Relaxed point defects in MgPoV2O8Rb2Cs4 (P-3m1)

Each is one defect in a periodic cell, named by the atoms that it adds and removes. Nearby atoms may have rearranged, and its site needn't be the most stable one. Unless it was free, the lattice is the bulk crystal's, which may come from another functional.

N in place of one O atom (Cs12Mg3NO23Po3Rb6V6, charge +1, atomic moments summing to 1.1 μB), relaxed in r2SCAN:
54
Lattice="8.7796 5.0689 0 0 10.1378 0 0 0 16.2629" pbc="T T T"
Mg 2.926 5.074 0.001
Mg 8.773 5.066 0.001
Mg 5.861 10.131 0.007
O 8.754 6.798 1.248
O 7.355 9.266 1.235
O 1.416 4.221 1.251
O 4.437 4.201 1.263
O 7.263 4.196 1.259
O 2.922 6.815 1.261
O 1.505 9.26 1.263
O 4.33 9.264 1.258
O 5.846 11.891 1.26
Rb 2.924 1.688 1.398
Rb 5.851 6.765 1.367
Rb 8.771 11.824 1.37
V 0.012 3.371 1.787
V 5.85 3.384 1.843
V 2.921 8.446 1.843
N 0.085 3.337 3.582
O 5.85 3.388 3.556
O 2.919 8.446 3.556
Cs 2.975 5.069 3.721
Cs 0.024 10.095 3.717
Cs 5.855 10.135 3.694
Cs 2.911 8.416 6.437
Cs 5.853 13.515 6.432
Cs 8.76 8.433 6.582
Po 5.837 10.147 8.144
Po 2.93 5.056 8.16
Po 0.011 10.137 8.154
Cs 0.025 6.789 9.829
Cs 5.848 6.758 9.837
Cs 2.962 11.834 9.81
Cs 0.001 0.002 12.558
Cs 2.925 5.069 12.559
Cs 5.845 10.144 12.558
O 2.925 1.689 12.703
O 0.001 6.762 12.697
O 5.846 6.751 12.697
V 2.924 1.69 14.418
V 5.847 6.756 14.41
V 8.777 11.831 14.41
Rb 8.766 8.453 14.822
Rb 5.849 3.378 14.882
Rb 2.924 8.45 14.882
O 1.51 0.877 15
O 2.92 3.32 15.001
O 1.408 5.943 14.994
O 4.436 5.941 14.999
O 7.262 5.945 14.992
O 5.847 8.388 14.986
O 4.336 11.013 15.002
O 7.364 11.016 14.988
O 8.779 13.461 14.997

N in place of one O atom (Cs12Mg3NO23Po3Rb6V6, atomic moments summing to 0.5 μB), loosely relaxed in r2SCAN:
54
Lattice="8.7796 5.0689 0 0 10.1378 0 0 0 16.2629" pbc="T T T"
Mg 0.001 0.02 0.025
Mg 2.903 5.053 0.028
Mg 5.869 10.128 0.025
O 0 1.702 1.228
O 1.446 4.212 1.231
O 7.327 9.283 1.237
O 4.447 4.194 1.257
O 2.931 6.82 1.254
O 1.515 9.252 1.258
O 4.331 9.267 1.251
O 5.843 11.887 1.257
O 7.262 14.321 1.251
Rb 2.91 1.697 1.382
Rb 0.001 6.739 1.39
Rb 5.868 6.764 1.397
V 2.929 8.446 1.845
V 8.774 8.444 1.825
V 5.853 13.514 1.845
N 8.769 8.447 3.532
O 2.931 8.447 3.557
O 5.857 13.513 3.557
Cs 2.844 5.021 3.677
Cs 8.773 5.163 3.674
Cs 5.927 10.086 3.68
Cs 5.854 3.393 6.417
Cs 2.908 8.421 6.421
Cs 8.752 8.445 6.489
Po 2.935 5.064 8.15
Po 5.842 10.138 8.139
Po 8.778 15.2 8.155
Cs 0.015 6.771 9.802
Cs 5.841 6.753 9.799
Cs 2.944 11.829 9.777
Cs 2.928 5.07 12.554
Cs 0.002 10.132 12.554
Cs 5.859 10.137 12.559
O 5.818 6.744 12.695
O 2.96 11.807 12.682
O 8.771 11.858 12.689
V 5.84 6.751 14.412
V 2.94 11.818 14.399
V 8.778 11.838 14.406
Rb 0.003 3.377 14.945
Rb 2.925 8.445 14.907
Rb 5.854 13.515 14.908
O 2.939 3.314 14.968
O 4.433 5.935 15.003
O 7.258 5.935 14.972
O 1.415 5.951 14.969
O 0.002 8.396 14.996
O 5.845 8.386 14.979
O 1.525 11.002 14.969
O 4.348 11.005 14.991
O 7.366 11.019 14.979
